Relaxed structures: C2/c MgGeO3(11-1) on P21/m PbTi3O7(001)

1 cell of MgGeO3(11-1) on 2 of PbTi3O7(001), with [1-10] along [100]; the film is strained by +1.5% and −2.2% in the plane and +0.3% along its normal. The learned potential PET-MAD placed the film on the substrate, for up to three pairs of terminations. DFT then relaxed up to 6 Å on each side of the interface, with the rest of the substrate held and the rest of the film rigid, and the same atoms of each slab alone.

The interface (20 Ge, 20 Mg, 116 O, 8 Pb and 24 Ti atoms), relaxed in r2SCAN+rVV10:
188
Lattice="0 6.5848 0 -7.6159 0 0 0 0 56" pbc="T T F"
O -4.762 1.172 6.838
O -0.954 1.172 6.838
Pb -6.668 2.668 7.091
Pb -2.86 2.668 7.091
O -4.762 4.562 7.998
O -0.954 4.562 7.998
Ti -4.765 6.394 8.044
Ti -0.957 6.394 8.044
O -6.668 6.572 8.335
O -2.86 6.572 8.335
O -6.667 2.515 9.402
O -2.86 2.515 9.402
O -4.763 0.556 9.861
O -0.955 0.556 9.861
Ti -6.667 0.778 10.128
Ti -2.859 0.778 10.128
Pb -4.762 3.824 10.249
Pb -0.954 3.824 10.249
O -6.667 5.472 10.851
O -2.86 5.472 10.851
O -6.667 1.133 12.022
O -2.859 1.133 12.022
Ti -6.664 5.727 12.643
Ti -2.856 5.727 12.643
O -6.664 3.81 12.932
O -2.856 3.81 12.932
O -4.76 5.806 13.047
O -0.952 5.806 13.047
Ti -6.664 2.176 13.612
Ti -2.856 2.176 13.612
O -4.76 1.917 14.073
O -0.952 1.917 14.073
O -6.664 0.093 14.522
O -2.856 0.093 14.522
Ti -4.76 6.419 14.983
Ti -0.952 6.419 14.983
O -6.664 2.789 15.548
O -2.856 2.789 15.548
O -4.76 4.785 15.663
O -0.952 4.785 15.663
Ti -4.76 2.868 15.952
Ti -0.952 2.868 15.952
O -4.76 0.895 16.576
O -0.952 0.895 16.576
O -4.76 3.151 17.75
O -0.952 3.151 17.75
Pb -6.664 4.875 18
Pb -2.856 4.875 18
Ti -4.76 1.275 18.531
Ti -0.952 1.275 18.531
O -6.664 1.482 18.818
O -2.856 1.482 18.818
O -4.76 6.071 19.02
O -0.952 6.071 19.02
O -6.664 4.048 20.188
O -2.856 4.048 20.188
O -4.76 2.053 20.39
O -0.952 2.053 20.39
Ti -6.664 2.26 20.677
Ti -2.856 2.26 20.677
Pb -4.76 5.244 21.208
Pb -0.952 5.244 21.208
O -6.664 0.384 21.458
O -2.856 0.384 21.458
O -6.61 2.608 22.626
O -2.88 2.625 22.637
Ti -6.695 0.662 23.254
Ti -2.827 0.655 23.261
O -6.668 5.324 23.485
O -2.833 5.319 23.491
O -4.765 0.643 23.747
O -0.951 0.736 23.652
Ti -6.665 3.711 24.194
Ti -2.816 3.709 24.199
O -0.938 3.499 24.627
O -4.718 3.533 24.695
O -6.642 1.61 25.139
O -2.89 1.558 25.118
Ti -4.785 1.266 25.583
Ti -0.978 1.316 25.684
O -6.612 4.28 26.053
O -2.86 4.431 26.136
O -0.912 6.279 26.355
Ti -4.659 4.469 26.479
Ti -0.833 4.324 26.578
O -4.973 6.377 26.637
O -1.106 2.499 27.032
O -4.626 2.509 27.068
O -0.139 4.575 28.284
O -5.128 4.505 28.492
Mg -6.207 6.237 28.641
Ge -5.265 2.75 28.696
O -6.562 1.681 28.945
O -2.686 5.424 29.337
Ge -1.092 5.037 29.673
O -3.944 2.598 29.895
O -7.555 6.247 30.174
Mg -0.443 1.642 30.314
Mg -4.077 4.703 30.456
O -4.829 6.578 30.628
O -1.063 3.631 30.837
Ge -3.721 1.257 31.065
O -2.059 0.99 31.324
O -5.824 4.088 31.39
Mg -6.394 6.034 31.813
O -7.031 1.488 32.051
O -3.121 4.811 32.371
Ge -5.941 2.772 32.49
Ge -1.469 4.109 32.526
O -4.321 2.027 32.621
O -0.412 5.43 32.946
Mg -1.069 0.857 33.134
O -1.625 2.755 33.548
O -5.424 5.974 33.567
Ge -3.787 5.606 33.844
O -6.415 3.248 34.165
O -2.66 0.253 34.306
Mg -3.292 2.248 34.536
Mg -6.924 5.291 34.709
O -7.555 0.701 34.936
O -3.799 4.292 35.079
Ge -6.426 1.929 35.406
O -4.8 1.496 35.661
O -0.994 4.753 35.706
Mg -1.556 0.086 36.079
O -2.19 2.095 36.292
O -5.904 5.452 36.604
Ge -1.128 3.395 36.734
Ge -4.25 4.763 36.767
O -7.09 2.705 36.897
O -3.188 6.062 37.209
Mg -3.82 1.488 37.424
O -0.578 0.076 37.841
O -4.382 3.406 37.796
Ge -6.566 6.229 38.096
O -1.576 3.868 38.423
O -5.437 0.873 38.564
Mg -6.069 2.868 38.794
Mg -2.085 5.91 38.966
O -2.717 1.321 39.194
O -6.576 4.911 39.337
Ge -1.587 2.549 39.664
O -7.577 2.116 39.919
O -3.771 5.373 39.964
Mg -4.333 0.706 40.337
O -4.967 2.715 40.55
O -1.065 6.072 40.862
Ge -3.906 4.015 40.992
Ge -7.027 5.383 41.025
O -2.251 3.325 41.155
O -5.965 0.097 41.466
Mg -6.598 2.107 41.681
O -3.355 0.696 42.099
O -7.159 4.026 42.053
Ge -1.727 0.265 42.353
O -4.353 4.488 42.68
O -0.598 1.493 42.822
Mg -1.23 3.488 43.051
Mg -4.862 6.53 43.224
O -5.494 1.941 43.451
O -1.738 5.531 43.594
Ge -4.364 3.169 43.921
O -2.722 2.854 44.204
O -6.547 6.015 44.181
Mg -7.08 1.339 44.627
O -0.147 3.349 44.819
O -3.83 0.093 45.076
Ge -6.682 4.662 45.215
Ge -2.182 6.057 45.255
O -5.035 3.961 45.382
O -1.13 0.772 45.696
Mg -1.805 2.764 45.944
O -6.123 1.158 46.423
O -2.159 4.819 46.514
Ge -4.488 0.738 46.682
O -7.005 5.144 46.889
O -3.51 2.162 46.999
Mg -0.101 0.635 47.479
Mg -4.48 3.96 47.467
O -0.77 2.583 47.661
O -4.16 5.997 47.771
Ge -7.311 3.866 48.195
Ge -2.309 5.387 48.45
O -1.81 0.443 48.63
O -5.826 3.208 48.61
Mg -2.439 2.237 48.687
O -3.152 3.992 49.004
O -0.669 4.908 49.169

The strained slab of C2/c MgGeO3(11-1) alone (20 Ge, 20 Mg and 60 O atoms), relaxed in r2SCAN+rVV10:
100
Lattice="0 6.5848 0 -7.6159 0 0 0 0 33.6" pbc="T T F"
O -7.472 3.873 6.501
O -4.987 4.772 6.681
O -2.319 5.557 7.049
Mg -5.702 6.533 6.988
O -6.344 1.741 7.062
Ge -5.844 3.385 7.236
Ge -0.834 4.904 7.476
O -3.983 2.768 7.916
O -7.373 6.179 8.025
Mg -0.433 1.537 8.208
Mg -3.656 4.808 8.201
O -4.632 0.016 8.682
O -1.15 3.622 8.781
Ge -3.657 1.443 9.005
O -6.002 3.946 9.17
O -2.024 1.008 9.265
Mg -6.337 6.003 9.74
O -7.018 1.406 9.988
O -3.107 4.804 10.293
Ge -5.967 2.71 10.429
Ge -1.46 4.099 10.459
O -4.322 2.086 10.611
O -0.384 5.415 10.862
Mg -1.068 0.84 11.059
O -1.608 2.749 11.495
O -5.42 5.898 11.476
Ge -3.772 5.588 11.755
O -6.417 3.24 12.089
O -2.661 0.245 12.231
Mg -3.293 2.241 12.46
Mg -6.925 5.283 12.633
O -7.557 0.694 12.86
O -3.801 4.284 13.003
Ge -6.428 1.921 13.33
O -4.801 1.488 13.585
O -0.996 4.745 13.63
Mg -1.557 0.079 14.003
O -2.192 2.088 14.217
O -5.906 5.444 14.529
Ge -1.13 3.388 14.658
Ge -4.251 4.755 14.691
O -7.091 2.697 14.822
O -3.189 6.054 15.133
Mg -3.822 1.48 15.348
O -4.383 3.398 15.72
O -0.579 0.068 15.765
Ge -6.568 6.222 16.02
O -1.578 3.86 16.347
O -5.438 0.865 16.488
Mg -6.071 2.86 16.718
Mg -2.087 5.903 16.891
O -2.718 1.313 17.118
O -6.578 4.904 17.261
Ge -1.589 2.541 17.588
O -7.578 2.108 17.843
O -3.773 5.365 17.888
Mg -4.335 0.698 18.261
O -4.969 2.708 18.474
O -1.067 6.064 18.786
Ge -3.907 4.007 18.916
Ge -7.028 5.375 18.949
O -2.253 3.317 19.079
O -5.966 0.089 19.39
Mg -6.599 2.1 19.605
O -3.356 0.688 20.023
O -7.16 4.018 19.977
Ge -1.729 0.257 20.277
O -4.355 4.48 20.604
O -0.6 1.485 20.746
Mg -1.232 3.48 20.976
Mg -4.864 6.522 21.148
O -5.495 1.933 21.375
O -1.739 5.524 21.518
Ge -4.366 3.161 21.845
O -2.724 2.846 22.128
O -6.549 6.007 22.105
Mg -7.081 1.331 22.551
O -0.148 3.342 22.743
O -3.831 0.085 23
Ge -6.683 4.655 23.139
Ge -2.183 6.049 23.179
O -5.036 3.953 23.306
O -1.131 0.765 23.62
Mg -1.807 2.757 23.868
O -6.125 1.151 24.347
O -2.161 4.811 24.438
Ge -4.49 0.731 24.606
O -7.007 5.136 24.813
O -3.512 2.154 24.923
Mg -0.103 0.627 25.403
Mg -4.482 3.952 25.392
O -0.772 2.575 25.586
O -4.162 5.989 25.695
Ge -7.313 3.858 26.119
Ge -2.311 5.379 26.374
O -5.827 3.2 26.534
O -1.811 0.435 26.554
Mg -2.441 2.229 26.611
O -3.154 3.984 26.928
O -0.67 4.9 27.093

The interface (20 Ge, 20 Mg, 116 O, 8 Pb and 24 Ti atoms), relaxed in r2SCAN+rVV10:
188
Lattice="0 6.5848 0 -7.6159 0 0 0 0 56" pbc="T T F"
O -6.661 0.889 6.602
O -2.853 0.889 6.602
O -6.661 3.872 7.08
O -2.853 3.872 7.08
Ti -6.66 5.826 7.328
Ti -2.852 5.826 7.328
O -4.758 5.766 7.621
O -0.95 5.766 7.621
Ti -6.66 2.302 7.879
Ti -2.852 2.302 7.879
O -4.758 1.983 8.461
O -0.95 1.983 8.461
O -6.661 6.561 9.088
O -2.853 6.561 9.088
Ti -4.757 6.417 9.497
Ti -0.949 6.417 9.497
O -6.662 2.863 9.879
O -2.854 2.863 9.879
O -4.756 4.82 10.21
O -0.948 4.82 10.21
Ti -4.762 2.895 10.344
Ti -0.954 2.895 10.344
O -4.761 0.94 11.008
O -0.953 0.94 11.008
O -4.76 3.151 12.168
O -0.952 3.151 12.168
Pb -6.664 4.875 12.418
Pb -2.856 4.875 12.418
Ti -4.76 1.275 12.949
Ti -0.952 1.275 12.949
O -6.664 1.482 13.236
O -2.856 1.482 13.236
O -4.76 6.071 13.438
O -0.952 6.071 13.438
O -6.664 4.048 14.606
O -2.856 4.048 14.606
O -4.76 2.053 14.808
O -0.952 2.053 14.808
Ti -6.664 2.26 15.095
Ti -2.856 2.26 15.095
Pb -4.76 5.244 15.626
Pb -0.952 5.244 15.626
O -6.664 0.384 15.876
O -2.856 0.384 15.876
O -6.664 2.64 17.05
O -2.856 2.64 17.05
Ti -6.664 0.667 17.674
Ti -2.856 0.667 17.674
O -6.664 5.335 17.963
O -2.856 5.335 17.963
O -4.76 0.746 18.078
O -0.952 0.746 18.078
Ti -6.664 3.701 18.643
Ti -2.856 3.701 18.643
O -4.76 3.442 19.104
O -0.952 3.442 19.104
O -6.664 1.618 19.553
O -2.856 1.618 19.553
Ti -4.76 1.359 20.014
Ti -0.952 1.359 20.014
O -6.664 4.314 20.579
O -2.856 4.314 20.579
O -4.76 6.31 20.694
O -0.952 6.31 20.694
Ti -4.76 4.393 20.983
Ti -0.952 4.393 20.983
O -4.761 2.432 21.57
O -0.94 2.427 21.593
O -4.739 4.603 22.805
O -0.976 4.628 22.79
Pb -6.634 6.2 23.216
Ti -0.985 2.646 23.508
Ti -4.681 2.667 23.491
O -4.633 0.879 23.827
Pb -2.737 5.881 23.847
O -1.07 0.913 23.949
O -6.657 2.852 23.865
O -2.843 2.965 23.907
O -0.986 3.564 25.375
O -4.708 3.182 25.457
O -6.471 5.414 25.534
Ti -6.665 3.562 25.627
Ti -2.808 3.343 25.934
Pb -5.06 0.661 26.297
O -6.766 2.146 26.818
O -3.075 4.945 26.823
O -2.624 2.094 27.172
Pb -0.814 0.407 27.253
O -5.273 5.919 28.392
Ge -3.598 5.212 28.519
O -2.615 6.575 28.93
Mg -3.15 1.955 29.183
O -3.989 3.741 29.287
O -7.596 0.567 29.379
Ge -5.975 0.182 29.806
O -1.135 4.455 30.098
O -4.858 1.448 30.199
Mg -5.465 3.435 30.6
Mg -1.461 6.358 30.643
O -2.087 1.833 30.871
O -6.029 5.475 31.048
Ge -1.005 3.191 31.247
O -7 2.684 31.566
O -3.203 5.907 31.656
Mg -3.698 1.252 32.038
O -4.362 3.258 32.262
O -0.473 0.032 32.578
Ge -3.273 4.557 32.71
Ge -6.437 5.944 32.751
O -1.652 3.838 32.867
O -5.359 0.666 33.146
Mg -6.025 2.652 33.366
O -6.578 4.562 33.736
O -2.768 1.206 33.801
Ge -1.133 0.83 34.054
O -3.756 5.05 34.382
O -0.001 2.055 34.523
Mg -0.633 4.051 34.753
Mg -4.265 0.508 34.926
O -4.896 2.504 35.153
O -1.14 6.094 35.296
Ge -3.767 3.732 35.623
O -2.141 3.299 35.878
O -5.951 6.556 35.923
Mg -6.513 1.889 36.296
O -7.147 3.898 36.509
O -3.245 0.67 36.821
Ge -6.085 5.198 36.951
Ge -1.591 6.565 36.984
O -4.431 4.508 37.114
O -0.529 1.28 37.425
Mg -1.162 3.29 37.64
O -1.723 5.208 38.012
O -5.534 1.878 38.058
Ge -3.907 1.447 38.312
O -6.533 5.67 38.639
O -2.778 2.675 38.781
Mg -3.41 4.671 39.011
Mg -7.042 1.128 39.183
O -0.058 3.124 39.41
O -3.917 0.129 39.553
Ge -6.544 4.352 39.88
O -4.918 3.919 40.135
O -1.112 0.591 40.181
Mg -1.674 2.509 40.553
O -2.308 4.518 40.767
O -6.022 1.29 41.079
Ge -4.368 0.6 41.242
Ge -1.247 5.818 41.208
O -7.208 5.128 41.372
O -3.306 1.899 41.683
Mg -3.939 3.91 41.898
O -0.696 2.498 42.316
O -4.5 5.828 42.27
Ge -6.684 2.067 42.57
O -1.694 6.29 42.897
O -5.555 3.295 43.038
Mg -6.187 5.291 43.268
Mg -2.203 1.748 43.441
O -2.835 3.744 43.668
O -6.694 0.749 43.811
Ge -1.705 4.971 44.138
O -3.888 1.233 44.398
O -0.063 4.656 44.42
Mg -4.421 3.141 44.843
O -5.104 5.152 45.036
O -1.171 1.895 45.293
Ge -4.023 6.465 45.432
Ge -7.139 1.274 45.472
O -2.376 5.763 45.599
O -6.087 2.575 45.913
Mg -6.762 4.567 46.16
O -3.464 2.961 46.639
O -7.116 0.037 46.731
Ge -1.829 2.541 46.898
O -4.346 0.361 47.106
O -0.851 3.964 47.216
Mg -5.058 2.438 47.696
Mg -1.821 5.762 47.684
O -5.727 4.385 47.878
O -1.501 1.215 47.988
Ge -4.652 5.669 48.411
Ge -7.266 0.604 48.666
O -6.766 2.245 48.846
O -3.167 5.01 48.827
Mg -7.396 4.039 48.904
O -0.493 5.794 49.221
O -5.626 0.126 49.385
